Relaxed point defects in Au2HfIn (Fm-3m)

Each is one defect in a periodic cell, named by the atoms that it adds and removes. Nearby atoms may have rearranged, and its site needn't be the most stable one. Unless it was free, the lattice is the bulk crystal's, which may come from another functional.

One Au vacancy (Au23Hf12In12), relaxed in r2SCAN:
47
Lattice="0 6.7363 -6.7363 0 -6.7363 -6.7363 -10.1044 0 10.1044" pbc="T T T"
Hf -3.336 -0.01 -10.1
Au -1.565 -1.696 -8.42
Au -1.707 1.665 -8.38
Hf -3.368 -3.352 -6.736
In -3.368 -0.028 -6.736
Au -1.574 -5.052 -5.059
Au -5.171 -1.696 -5.052
Au -1.693 -1.641 -5.071
Au -5.029 1.665 -5.092
Au -1.699 1.687 -5.035
Au -1.709 5.006 -5.029
In -3.325 -3.367 -3.402
Hf -0.015 -3.362 -3.361
Hf -3.401 -0.01 -3.372
In -6.777 0.06 -3.304
In -3.411 3.37 -3.335
Au -5.037 -5.049 -1.701
Au -5.027 -1.731 -1.707
Au -1.678 -1.671 -1.683
Au -8.42 -1.548 -1.684
Au -5.162 1.684 -1.677
Au -1.725 1.704 -1.724
Au -5.043 5.095 -1.665
In -10.064 0.06 -0.064
In -6.783 3.304 -0.063
In -6.767 -3.358 0.012
Hf -3.368 -3.362 0
Hf -6.712 -0.006 0.006
In -3.368 0.034 0
Hf -0.024 -0.006 -0.006
Au -8.42 1.677 1.547
Au -8.475 -1.683 1.681
Au -5.058 -1.671 1.683
Au -5.011 1.704 1.724
Au -8.365 5.053 1.687
Au -8.421 -5.059 1.821
In -10.057 -3.432 3.431
Hf -6.722 -3.362 3.361
Hf -10.082 0.023 3.385
In -6.77 -0.009 3.356
Hf -6.756 3.344 3.384
In -10.074 3.378 3.356
Au -8.42 -1.816 5.052
Au -8.42 1.687 5.052
In -10.07 -0.009 6.749
Hf -6.758 0.023 6.719
Hf -10.084 3.344 6.72

One Hf vacancy (Au24Hf11In12), relaxed in r2SCAN:
47
Lattice="0 6.7363 -6.7363 0 -6.7363 -6.7363 -10.1044 0 10.1044" pbc="T T T"
In -0.003 0 -10.372
Hf -3.335 0 -10.039
Au -1.608 -1.698 -8.432
Au -1.608 1.698 -8.432
In 0 -3.639 -6.736
Hf -3.349 -3.306 -6.742
In -3.34 0 -6.706
Hf 0 0 -6.736
Hf -3.349 3.306 -6.742
In 0 3.639 -6.736
Au -1.603 -1.731 -5.074
Au -1.603 1.731 -5.074
Au -1.828 -4.912 -4.916
Au -5.159 -1.54 -4.944
Au -5.159 1.54 -4.944
Au -1.828 4.912 -4.916
Hf 0 -3.368 -3.368
In -3.564 -3.333 -3.382
Hf -3.261 0 -3.418
In -3.564 3.333 -3.382
Hf 0 3.368 -3.368
In -7.081 0 -3.332
Au -1.808 -1.849 -1.795
Au -1.808 1.849 -1.795
Au -5.052 -5.089 -1.684
Au -5.052 -1.478 -1.684
Au -5.052 1.478 -1.684
Au -5.052 5.089 -1.684
Au -8.296 -1.849 -1.573
Au -8.296 1.849 -1.573
In -6.54 -3.333 0.014
Hf -6.844 0 0.05
In -3.024 0 -0.036
In -6.54 3.333 0.014
Au -8.276 -4.912 1.548
Au -8.276 4.912 1.548
Au -4.945 -1.54 1.576
Au -4.945 1.54 1.576
Au -8.502 -1.731 1.705
Au -8.502 1.731 1.705
In -6.764 0 3.338
Hf -6.756 -3.306 3.374
Hf -6.756 3.306 3.374
Au -8.497 -1.698 5.063
Au -8.497 1.698 5.063
Hf -6.77 0 6.671
In -10.101 0 7.004

One In vacancy (Au24Hf12In11), relaxed in r2SCAN:
47
Lattice="0 6.7363 -6.7363 0 -6.7363 -6.7363 -10.1044 0 10.1044" pbc="T T T"
Hf -0.001 -3.368 -10.101
Au -1.683 -1.638 -8.481
Au -1.686 1.638 -8.36
Hf -3.27 -3.368 -6.734
In -3.439 -0.085 -6.741
Au -5.265 -1.893 -5.253
Au -1.684 -5.136 -5.052
Au -1.684 -1.6 -5.052
Au -1.684 1.708 -5.052
Au -1.684 5.029 -5.052
Au -4.988 1.666 -5.027
In -3.391 -3.368 -3.453
Hf -0.098 -3.368 -3.371
Hf -10.093 0.003 -3.355
In -6.736 0 -3.368
Hf -3.379 -0.003 -3.382
Hf -6.736 -3.368 -3.282
In -3.424 3.368 -3.279
Au -4.979 -5.073 -1.723
Au -8.484 -1.666 -1.709
Au -4.979 -1.664 -1.723
Au -1.683 1.638 -1.745
Au -1.686 -1.638 -1.624
Au -8.208 1.893 -1.483
Au -5.272 1.892 -1.477
Au -5.272 4.844 -1.477
Hf -6.736 -6.649 0
In -6.736 -3.368 0
Hf -3.367 -3.368 -0.003
Hf -6.736 -0.087 0
In -10.034 0.085 0.005
In -3.439 0.085 -0.005
Au -8.2 1.892 1.477
Au -5.265 1.893 1.483
Au -8.2 4.844 1.477
Au -8.493 -5.073 1.723
Au -8.493 -1.664 1.723
Au -4.988 -1.666 1.709
Hf -6.737 -3.368 3.282
In -10.049 3.368 3.279
Hf -10.093 -0.003 3.382
In -6.736 0 3.368
Hf -3.379 0.003 3.355
In -10.082 -3.368 3.453
Au -8.484 1.666 5.027
Au -8.208 -1.893 5.253
In -10.034 -0.085 6.741
